Relaxed crystal structures

BaCuAs (P63/mmc), relaxed in r2SCAN+rVV10:
{"group": "P6_3/mmc", "cell": {"a": 4.315, "c": 9.191}, "sites": [["Ba", "2a", 0, 0, 0], ["Cu", "2c", "1/3", "2/3", 0.25], ["As", "2d", "1/3", "2/3", 0.75]]}

GeAs (P63/mmc), relaxed in r2SCAN+rVV10:
{"group": "P6_3/mmc", "cell": {"a": 3.76, "c": 15.895}, "sites": [["Ge", "4f", "1/3", "2/3", 0.1729], ["As", "4f", "1/3", "2/3", 0.6021]]}

SiAs (P63/mmc), relaxed in r2SCAN+rVV10:
{"group": "P6_3/mmc", "cell": {"a": 3.661, "c": 15.811}, "sites": [["Si", "4f", "1/3", "2/3", 0.1757], ["As", "4f", "1/3", "2/3", 0.6072]]}

CaGa2As2 (P63/mmc), relaxed in r2SCAN+rVV10:
{"group": "P6_3/mmc", "cell": {"a": 3.961, "c": 16.646}, "sites": [["Ca", "2a", 0, 0, 0], ["Ga", "4f", "1/3", "2/3", 0.1768], ["As", "4f", "1/3", "2/3", 0.615]]}

GeSiAs2 (P63/mmc), relaxed in r2SCAN+rVV10:
{"group": "P6_3/mmc", "cell": {"a": 3.717, "c": 31.496}, "sites": [["Si", "4e", 0, 0, 0.0369], ["As", "4f", "1/3", "2/3", 0.0703], ["As", "4e", 0, 0, 0.175], ["Ge", "4f", "1/3", "2/3", 0.2111]]}

SiAs (P63/mmc), relaxed in r2SCAN+rVV10:
{"group": "P6_3/mmc", "cell": {"a": 3.666, "c": 15.626}, "sites": [["Si", "4e", 0, 0, 0.1748], ["As", "4f", "1/3", "2/3", 0.1057]]}

GeAs (P63/mmc), relaxed in r2SCAN+rVV10:
{"group": "P6_3/mmc", "cell": {"a": 3.777, "c": 15.333}, "sites": [["Ge", "4e", 0, 0, 0.1699], ["As", "4f", "1/3", "2/3", 0.0972]]}

GeSiAs2 (P63/mmc), relaxed in r2SCAN+rVV10:
{"group": "P6_3/mmc", "cell": {"a": 3.726, "c": 31.059}, "sites": [["Si", "4e", 0, 0, 0.0374], ["As", "4f", "1/3", "2/3", 0.0711], ["As", "4f", "1/3", "2/3", 0.674], ["Ge", "4e", 0, 0, 0.2105]]}
